Relaxed structures: P4/mbm RbAlF4(100) on P63/mmc MoTe2(0001)

2 cells of RbAlF4(100) on 6 of MoTe2(0001), with [001] along [1-100]; the film is strained by +4.8% and −1.5% in the plane and −1.2% along its normal. The learned potential PET-MAD placed the film on the substrate, for up to three pairs of terminations. DFT then relaxed up to 6 Å on each side of the interface, with the rest of the substrate held and the rest of the film rigid, and the same atoms of each slab alone.

The interface (16 Al, 64 F, 24 Mo, 16 Rb and 48 Te atoms), relaxed in r2SCAN+rVV10:
168
Lattice="0 6.1415 0 -10.6375 0 0 0 0 60.48" pbc="T T F"
Te -8.87 1.024 6.688
Te -5.324 1.024 6.688
Te -1.778 1.024 6.688
Te -7.097 4.094 6.688
Te -3.551 4.094 6.688
Te -0.005 4.094 6.688
Mo -7.099 2.048 8.477
Mo -3.553 2.048 8.477
Mo -0.007 2.048 8.477
Mo -8.871 5.119 8.477
Mo -5.326 5.119 8.477
Mo -1.78 5.119 8.477
Te -8.87 1.024 10.271
Te -5.325 1.024 10.271
Te -1.779 1.024 10.271
Te -7.098 4.094 10.271
Te -3.552 4.094 10.271
Te -0.006 4.094 10.271
Te -7.092 2.047 13.749
Te -3.546 2.047 13.749
Te 0 2.047 13.749
Te -8.865 5.118 13.749
Te -5.319 5.118 13.749
Te -1.773 5.118 13.749
Mo -8.865 1.024 15.544
Mo -5.319 1.024 15.544
Mo -1.773 1.024 15.544
Mo -7.092 4.094 15.544
Mo -3.546 4.094 15.544
Mo 0 4.094 15.544
Te -7.092 2.047 17.34
Te -3.546 2.047 17.34
Te 0 2.047 17.34
Te -8.865 5.118 17.34
Te -5.319 5.118 17.34
Te -1.773 5.118 17.34
Te -8.865 1.024 20.869
Te -5.319 1.024 20.869
Te -1.773 1.024 20.869
Te -7.092 4.094 20.869
Te -3.546 4.094 20.869
Te 0 4.094 20.869
Mo -7.092 2.047 22.664
Mo -3.546 2.047 22.664
Mo 0 2.047 22.664
Mo -8.865 5.118 22.664
Mo -5.319 5.118 22.664
Mo -1.773 5.118 22.664
Te -8.865 1.024 24.459
Te -5.319 1.024 24.459
Te -1.773 1.024 24.459
Te -7.092 4.094 24.459
Te -3.546 4.094 24.459
Te 0 4.094 24.459
Te -7.142 2.068 27.93
Te -3.596 2.065 27.931
Te -0.052 2.066 27.938
Te -8.915 5.138 27.933
Te -5.369 5.128 27.943
Te -1.826 5.131 27.931
Mo -8.909 1.044 29.725
Mo -5.371 1.045 29.721
Mo -1.832 1.032 29.723
Mo -7.153 4.107 29.733
Mo -3.588 4.105 29.736
Mo -0.053 4.122 29.728
Te -7.138 2.06 31.526
Te -3.598 2.055 31.52
Te -0.06 2.067 31.502
Te -8.921 5.147 31.52
Te -5.373 5.131 31.507
Te -1.822 5.136 31.53
F -8.969 3.278 34.251
F -3.67 3.984 34.269
F -2.07 2.098 34.858
F -7.394 5.178 34.86
Rb -4.788 0.421 34.952
Rb -10.099 0.713 34.963
F -7.227 1.866 35.311
Al -7.647 3.543 35.331
Al -2.333 3.73 35.332
F -1.914 5.407 35.299
F -0.696 3.531 36.264
F -6.014 3.75 36.264
F -3.323 3.548 36.784
F -8.648 3.726 36.774
Rb -7.527 0.416 37.669
Rb -2.211 0.717 37.666
F -10.143 1.896 37.729
F -4.981 1.893 37.702
Al -10.259 3.642 37.746
Al -4.939 3.637 37.747
F -10.297 5.386 37.7
F -4.82 5.383 37.727
F -1.161 3.605 38.768
F -6.479 3.679 38.769
F -3.835 3.603 39.229
F -9.152 3.678 39.227
Rb -10.254 0.57 40.242
Rb -4.935 0.57 40.242
F -7.594 1.89 40.243
F -2.276 1.89 40.243
Al -7.594 3.64 40.244
Al -2.276 3.64 40.244
F -7.595 5.39 40.243
F -2.276 5.39 40.243
F -6.042 3.638 41.274
F -0.723 3.638 41.274
F -8.702 3.64 41.719
F -3.384 3.64 41.719
Rb -7.596 0.569 42.749
Rb -2.277 0.569 42.749
F -10.255 1.89 42.749
F -4.936 1.89 42.749
Al -10.255 3.64 42.75
Al -4.936 3.64 42.75
F -10.254 5.39 42.749
F -4.935 5.39 42.749
F -6.488 3.643 43.779
F -1.17 3.643 43.779
F -9.147 3.64 44.225
F -3.828 3.64 44.225
Rb -10.254 0.57 45.254
Rb -4.935 0.57 45.254
F -7.594 1.89 45.255
F -2.276 1.89 45.255
Al -7.594 3.64 45.256
Al -2.276 3.64 45.256
F -7.595 5.39 45.255
F -2.276 5.39 45.255
F -6.042 3.638 46.285
F -0.723 3.638 46.285
F -8.702 3.64 46.731
F -3.384 3.64 46.731
Rb -7.596 0.569 47.761
Rb -2.277 0.569 47.761
F -10.255 1.89 47.761
F -4.936 1.89 47.761
Al -10.255 3.64 47.761
Al -4.936 3.64 47.761
F -10.254 5.39 47.76
F -4.935 5.39 47.76
F -6.492 3.641 48.793
F -1.173 3.641 48.793
F -9.134 3.641 49.237
F -3.815 3.641 49.237
F -7.566 1.889 50.312
F -2.248 1.889 50.312
Al -7.604 3.637 50.271
Al -2.285 3.637 50.271
F -7.561 5.385 50.32
F -2.243 5.385 50.32
Rb -10.178 0.577 50.363
Rb -4.859 0.577 50.363
F -5.991 3.631 51.251
F -0.672 3.631 51.251
F -8.702 3.63 51.747
F -3.383 3.63 51.747
Al -10.328 3.647 52.718
Al -5.009 3.647 52.718
F -9.963 1.986 53.031
F -4.644 1.986 53.031
F -9.951 5.31 52.996
F -4.632 5.31 52.996
Rb -7.406 0.576 53.164
Rb -2.087 0.576 53.164
F -6.362 3.672 53.796
F -1.044 3.672 53.796

The strained slab of P4/mbm RbAlF4(100) alone (16 Al, 64 F and 16 Rb atoms), relaxed in r2SCAN+rVV10:
96
Lattice="0 6.1415 0 -10.6375 0 0 0 0 33.6" pbc="T T F"
F -8.987 3.316 7.026
F -3.675 3.994 7.034
F -2.091 2.101 7.632
Rb -4.803 0.383 7.682
Rb -10.123 0.786 7.681
F -7.41 5.204 7.656
F -7.213 1.899 8.037
F -1.89 5.397 8.046
Al -7.671 3.565 8.111
Al -2.353 3.732 8.11
F -0.728 3.514 9.069
F -6.045 3.77 9.068
F -3.348 3.575 9.559
F -8.668 3.703 9.56
Rb -7.541 0.44 10.453
Rb -2.221 0.708 10.458
F -10.161 1.891 10.53
F -4.991 1.905 10.483
Al -10.277 3.639 10.542
Al -4.957 3.648 10.542
F -10.307 5.381 10.482
F -4.837 5.395 10.527
F -1.171 3.61 11.572
F -6.49 3.679 11.572
F -3.842 3.608 12.02
F -9.161 3.677 12.019
Rb -10.267 0.573 13.045
Rb -4.949 0.573 13.045
F -7.608 1.893 13.045
F -2.289 1.893 13.045
Al -7.608 3.643 13.046
Al -2.289 3.643 13.046
F -7.609 5.393 13.046
F -2.29 5.393 13.046
F -6.056 3.641 14.076
F -0.737 3.641 14.076
F -8.716 3.643 14.521
F -3.397 3.643 14.521
Rb -7.609 0.572 15.552
Rb -2.291 0.572 15.552
F -10.268 1.893 15.552
F -4.949 1.893 15.552
Al -10.268 3.643 15.552
Al -4.949 3.643 15.552
F -10.267 5.393 15.551
F -4.949 5.393 15.551
F -6.502 3.646 16.581
F -1.183 3.646 16.581
F -9.16 3.643 17.028
F -3.841 3.643 17.028
Rb -10.267 0.573 18.057
Rb -4.949 0.573 18.057
F -7.608 1.893 18.057
F -2.289 1.893 18.057
Al -7.608 3.643 18.058
Al -2.289 3.643 18.058
F -7.609 5.393 18.058
F -2.29 5.393 18.058
F -6.056 3.641 19.088
F -0.737 3.641 19.088
F -8.716 3.643 19.533
F -3.397 3.643 19.533
Rb -7.609 0.572 20.564
Rb -2.291 0.572 20.564
F -10.268 1.893 20.564
F -4.949 1.893 20.564
Al -10.268 3.643 20.564
Al -4.949 3.643 20.564
F -10.267 5.393 20.563
F -4.949 5.393 20.563
F -6.505 3.644 21.595
F -1.187 3.644 21.595
F -9.147 3.644 22.04
F -3.828 3.644 22.04
F -7.58 1.892 23.115
F -2.261 1.892 23.115
Al -7.617 3.64 23.074
Al -2.298 3.64 23.074
F -7.575 5.388 23.123
F -2.256 5.388 23.123
Rb -10.191 0.58 23.165
Rb -4.873 0.58 23.165
F -6.005 3.634 24.053
F -0.686 3.634 24.053
F -8.715 3.633 24.55
F -3.397 3.633 24.55
Al -10.341 3.65 25.521
Al -5.023 3.65 25.521
F -9.976 1.989 25.834
F -4.658 1.989 25.834
F -9.964 5.313 25.798
F -4.646 5.313 25.798
Rb -7.419 0.579 25.966
Rb -2.1 0.579 25.966
F -6.376 3.675 26.598
F -1.057 3.675 26.598

The interface (16 Al, 64 F, 24 Mo, 16 Rb and 48 Te atoms), relaxed in r2SCAN+rVV10:
168
Lattice="0 6.1415 0 -10.6375 0 0 0 0 61.44" pbc="T T F"
Te -8.87 1.024 6.912
Te -5.324 1.024 6.912
Te -1.778 1.024 6.912
Te -7.097 4.094 6.912
Te -3.551 4.094 6.912
Te -0.005 4.094 6.912
Mo -7.099 2.048 8.701
Mo -3.553 2.048 8.701
Mo -0.007 2.048 8.701
Mo -8.871 5.119 8.701
Mo -5.326 5.119 8.701
Mo -1.78 5.119 8.701
Te -8.87 1.024 10.495
Te -5.325 1.024 10.495
Te -1.779 1.024 10.495
Te -7.098 4.094 10.495
Te -3.552 4.094 10.495
Te -0.006 4.094 10.495
Te -7.092 2.047 13.973
Te -3.546 2.047 13.973
Te 0 2.047 13.973
Te -8.865 5.118 13.973
Te -5.319 5.118 13.973
Te -1.773 5.118 13.973
Mo -8.865 1.024 15.768
Mo -5.319 1.024 15.768
Mo -1.773 1.024 15.768
Mo -7.092 4.094 15.768
Mo -3.546 4.094 15.768
Mo 0 4.094 15.768
Te -7.092 2.047 17.564
Te -3.546 2.047 17.564
Te 0 2.047 17.564
Te -8.865 5.118 17.564
Te -5.319 5.118 17.564
Te -1.773 5.118 17.564
Te -8.865 1.024 21.093
Te -5.319 1.024 21.093
Te -1.773 1.024 21.093
Te -7.092 4.094 21.093
Te -3.546 4.094 21.093
Te 0 4.094 21.093
Mo -7.092 2.047 22.888
Mo -3.546 2.047 22.888
Mo 0 2.047 22.888
Mo -8.865 5.118 22.888
Mo -5.319 5.118 22.888
Mo -1.773 5.118 22.888
Te -8.865 1.024 24.683
Te -5.319 1.024 24.683
Te -1.773 1.024 24.683
Te -7.092 4.094 24.683
Te -3.546 4.094 24.683
Te 0 4.094 24.683
Te -8.846 5.131 28.149
Te -5.299 5.133 28.149
Te -10.617 2.053 28.152
Te -7.073 2.05 28.164
Te -3.528 2.06 28.154
Te -1.754 5.131 28.16
Mo -1.754 1.046 29.95
Mo -10.609 4.096 29.942
Mo -7.072 4.112 29.938
Mo -3.536 4.106 29.945
Mo -8.856 1.028 29.957
Mo -5.288 1.03 29.955
Te -7.07 2.058 31.723
Te -3.522 2.07 31.745
Te -8.845 5.12 31.741
Te -5.308 5.123 31.747
Te -1.745 5.127 31.719
Te -10.623 2.061 31.75
F -3.441 0.081 34.398
F -8.754 1.051 34.4
F -5.22 1.869 34.971
F -10.535 5.42 35.005
Rb -7.517 3.5 35.187
Rb -2.202 3.792 35.22
Al -4.615 0.414 35.623
Al -9.931 0.749 35.626
F -10.367 2.42 35.704
F -5.064 4.888 35.72
F -3.324 0.893 36.745
F -8.641 0.29 36.756
F -0.592 0.538 37.003
F -5.907 0.653 37.002
F -7.546 2.286 37.964
Rb -10.097 3.9 38.05
F -2.231 5.05 37.974
Al -7.378 0.551 38.119
Al -2.062 0.644 38.118
Rb -4.786 3.43 38.061
F -1.954 2.386 38.166
F -7.267 4.953 38.181
F -8.893 0.552 39.201
F -3.578 0.653 39.197
F -0.924 0.523 39.557
F -6.241 0.683 39.557
Al -10.045 0.601 40.638
Al -4.726 0.601 40.638
F -10.045 2.35 40.638
F -4.726 2.35 40.638
Rb -7.385 3.672 40.637
Rb -2.067 3.672 40.637
F -10.045 4.992 40.637
F -4.726 4.992 40.637
F -8.492 0.598 41.668
F -3.174 0.598 41.668
F -5.834 0.601 42.113
F -0.515 0.601 42.113
Al -7.386 0.6 43.144
Al -2.067 0.6 43.144
F -7.385 2.35 43.143
F -2.067 2.35 43.143
Rb -10.046 3.671 43.144
Rb -4.728 3.671 43.144
F -7.386 4.992 43.144
F -2.067 4.992 43.144
F -8.938 0.604 44.173
F -3.62 0.604 44.173
F -6.278 0.6 44.62
F -0.959 0.6 44.62
F -10.045 2.35 45.65
F -4.726 2.35 45.65
Rb -7.385 3.672 45.648
Rb -2.067 3.672 45.648
F -10.045 4.992 45.649
F -4.726 4.992 45.649
Al -10.045 0.601 45.65
Al -4.726 0.601 45.65
F -8.492 0.598 46.68
F -3.174 0.598 46.68
F -5.834 0.601 47.125
F -0.515 0.601 47.125
Al -7.386 0.6 48.156
Al -2.067 0.6 48.156
F -7.385 2.35 48.155
F -2.067 2.35 48.155
Rb -10.046 3.671 48.156
Rb -4.728 3.671 48.156
F -7.386 4.992 48.156
F -2.067 4.992 48.156
F -8.91 0.602 49.223
F -3.591 0.602 49.223
F -6.244 0.598 49.609
F -0.925 0.598 49.609
Al -10.035 0.6 50.669
Al -4.716 0.6 50.669
F -10.07 2.349 50.722
F -4.751 2.349 50.722
F -10.066 4.993 50.721
F -4.747 4.993 50.721
Rb -7.471 3.673 50.764
Rb -2.152 3.673 50.764
F -8.54 0.601 51.766
F -3.222 0.601 51.766
F -5.933 0.591 52.081
F -0.614 0.591 52.081
Al -7.296 0.601 53.207
Al -1.978 0.601 53.207
F -7.798 2.238 53.423
F -2.479 2.238 53.423
F -7.804 5.107 53.429
F -2.485 5.107 53.429
Rb -10.287 3.68 53.624
Rb -4.968 3.68 53.624
F -6.225 0.602 54.558
F -0.906 0.602 54.558

The strained slab of P4/mbm RbAlF4(100) alone (16 Al, 64 F and 16 Rb atoms), relaxed in r2SCAN+rVV10:
96
Lattice="0 6.1415 0 -10.6375 0 0 0 0 33.6" pbc="T T F"
F -3.531 0.154 6.688
F -8.824 1.14 6.718
F -5.145 2.016 7.441
F -10.486 5.421 7.383
Rb -7.524 3.49 7.545
Rb -2.214 3.938 7.517
Al -4.624 0.478 7.978
Al -9.944 0.785 7.978
F -5.129 4.967 8.049
F -10.468 2.431 8.064
F -8.617 0.412 9.095
F -3.288 0.802 9.095
F -0.576 0.514 9.382
F -5.901 0.715 9.379
F -7.529 2.333 10.386
Rb -4.777 3.481 10.409
Rb -10.102 3.893 10.421
F -2.201 5.035 10.393
Al -7.375 0.593 10.489
Al -2.053 0.635 10.492
F -1.971 2.376 10.508
F -7.287 4.993 10.505
F -8.895 0.567 11.563
F -3.578 0.659 11.562
F -0.922 0.548 11.936
F -6.242 0.681 11.932
Al -10.041 0.614 13.007
Al -4.722 0.614 13.007
F -10.041 2.364 13.007
F -4.723 2.364 13.007
Rb -7.381 3.686 13.006
Rb -2.063 3.686 13.006
F -10.041 5.006 13.006
F -4.722 5.006 13.006
F -8.488 0.612 14.037
F -3.17 0.612 14.037
F -5.83 0.614 14.482
F -0.511 0.614 14.482
Al -7.382 0.614 15.513
Al -2.063 0.614 15.513
F -7.381 2.364 15.512
F -2.063 2.364 15.512
Rb -10.042 3.684 15.513
Rb -4.724 3.684 15.513
F -7.382 5.005 15.513
F -2.063 5.005 15.513
F -8.935 0.617 16.542
F -3.616 0.617 16.542
F -6.274 0.614 16.989
F -0.956 0.614 16.989
Al -10.041 0.614 18.019
Al -4.722 0.614 18.019
F -10.041 2.364 18.019
F -4.723 2.364 18.019
Rb -7.381 3.686 18.018
Rb -2.063 3.686 18.018
F -10.041 5.006 18.018
F -4.722 5.006 18.018
F -8.488 0.612 19.049
F -3.17 0.612 19.049
F -5.83 0.614 19.494
F -0.511 0.614 19.494
Al -7.382 0.614 20.525
Al -2.063 0.614 20.525
F -7.381 2.364 20.524
F -2.063 2.364 20.524
Rb -10.042 3.684 20.525
Rb -4.724 3.684 20.525
F -7.382 5.005 20.525
F -2.063 5.005 20.525
F -8.906 0.616 21.592
F -3.587 0.616 21.592
F -6.24 0.611 21.978
F -0.922 0.611 21.978
Al -10.031 0.614 23.038
Al -4.712 0.614 23.038
F -10.066 2.362 23.091
F -4.747 2.362 23.091
Rb -7.467 3.686 23.133
Rb -2.148 3.686 23.133
F -10.062 5.007 23.09
F -4.744 5.007 23.09
F -8.536 0.615 24.135
F -3.218 0.615 24.135
F -5.929 0.605 24.451
F -0.61 0.605 24.451
Al -7.292 0.615 25.576
Al -1.974 0.615 25.576
F -7.794 2.252 25.792
F -2.475 2.252 25.792
F -7.8 5.121 25.798
F -2.481 5.121 25.798
Rb -10.283 3.694 25.993
Rb -4.964 3.694 25.993
F -6.221 0.616 26.927
F -0.902 0.616 26.927
